Relaxed structures: Ti4N3

In Ti4N3, every Ti atom was replaced by Zr, Nb or Mo. Each began in the structure of Ti4N3, and the atoms and the lattice relaxed within its symmetry.

Ti4N3 (R-3m), relaxed in SOGGA (VASP):
{"group": "R-3m", "cell": {"a": 2.966, "c": 28.678}, "sites": [["N", "3a", 0, 0, 0], ["N", "6c", 0, 0, 0.4186], ["Ti", "6c", 0, 0, 0.1249], ["Ti", "6c", 0, 0, 0.2903]]}

Ti4N3 (R-3m), relaxed in HSE06 (our DFT code):
{"group": "R-3m", "cell": {"a": 2.974, "c": 28.758}, "sites": [["N", "3a", 0, 0, 0], ["N", "6c", 0, 0, 0.4184], ["Ti", "6c", 0, 0, 0.1252], ["Ti", "6c", 0, 0, 0.2902]]}

Zr4N3 (R-3m), relaxed in SOGGA (VASP):
{"group": "R-3m", "cell": {"a": 3.229, "c": 31.305}, "sites": [["N", "3a", 0, 0, 0], ["N", "6c", 0, 0, 0.417], ["Zr", "6c", 0, 0, 0.1238], ["Zr", "6c", 0, 0, 0.2907]]}

Zr4N3 (R-3m), relaxed in HSE06 (our DFT code):
{"group": "R-3m", "cell": {"a": 3.249, "c": 31.439}, "sites": [["N", "3a", 0, 0, 0], ["N", "6c", 0, 0, 0.4164], ["Zr", "6c", 0, 0, 0.1241], ["Zr", "6c", 0, 0, 0.2905]]}

Nb4N3 (R-3m), unstable to distortion according to a learned potential, relaxed in SOGGA (VASP):
{"group": "R-3m", "cell": {"a": 3.085, "c": 29.684}, "sites": [["N", "3a", 0, 0, 0], ["N", "6c", 0, 0, 0.4197], ["Nb", "6c", 0, 0, 0.1255], ["Nb", "6c", 0, 0, 0.29]]}

Nb4N3 (R-3m), unstable to distortion according to a learned potential, relaxed in HSE06 (our DFT code):
{"group": "R-3m", "cell": {"a": 3.091, "c": 29.856}, "sites": [["N", "3a", 0, 0, 0], ["N", "6c", 0, 0, 0.4196], ["Nb", "6c", 0, 0, 0.1257], ["Nb", "6c", 0, 0, 0.29]]}

Mo4N3 (R-3m), unstable to distortion according to a learned potential, relaxed in PBEsol (our DFT code):
{"group": "R-3m", "cell": {"a": 2.8, "c": 33.023}, "sites": [["Mo", "6c", 0, 0, 0.1297], ["Mo", "6c", 0, 0, 0.2895], ["N", "3a", 0, 0, 0], ["N", "6c", 0, 0, 0.4213]]}

Mo4N3 (R-3m), unstable to distortion according to a learned potential, relaxed in SOGGA (VASP):
{"group": "R-3m", "cell": {"a": 2.794, "c": 32.949}, "sites": [["Mo", "6c", 0, 0, 0.1297], ["Mo", "6c", 0, 0, 0.2895], ["N", "3a", 0, 0, 0], ["N", "6c", 0, 0, 0.4213]]}

Mo4N3 (R-3m), unstable to distortion according to a learned potential, relaxed in HSE06 (our DFT code):
{"group": "R-3m", "cell": {"a": 2.779, "c": 33.371}, "sites": [["Mo", "6c", 0, 0, 0.1295], ["Mo", "6c", 0, 0, 0.2898], ["N", "3a", 0, 0, 0], ["N", "6c", 0, 0, 0.4212]]}

Zr4N3 (R-3m), held on the lattice of Ti4N3, relaxed in r2SCAN (our DFT code):
{"group": "R-3m", "cell": {"a": 2.991, "c": 28.921}, "sites": [["N", "3a", 0, 0, 0], ["N", "6c", 0, 0, 0.4194], ["Zr", "6c", 0, 0, 0.1282], ["Zr", "6c", 0, 0, 0.29]]}

Zr4N3 (R-3m), held on the lattice of Ti4N3, relaxed in PBEsol (our DFT code):
{"group": "R-3m", "cell": {"a": 2.972, "c": 28.717}, "sites": [["N", "3a", 0, 0, 0], ["N", "6c", 0, 0, 0.4201], ["Zr", "6c", 0, 0, 0.1283], ["Zr", "6c", 0, 0, 0.29]]}

Zr4N3 (R-3m), held on the lattice of Ti4N3, relaxed in SOGGA (VASP):
{"group": "R-3m", "cell": {"a": 2.967, "c": 28.673}, "sites": [["N", "3a", 0, 0, 0], ["N", "6c", 0, 0, 0.4201], ["Zr", "6c", 0, 0, 0.1283], ["Zr", "6c", 0, 0, 0.29]]}

Zr4N3 (R-3m), held on the lattice of Ti4N3, relaxed in HSE06 (our DFT code):
{"group": "R-3m", "cell": {"a": 2.975, "c": 28.745}, "sites": [["N", "3a", 0, 0, 0], ["N", "6c", 0, 0, 0.4192], ["Zr", "6c", 0, 0, 0.1278], ["Zr", "6c", 0, 0, 0.29]]}
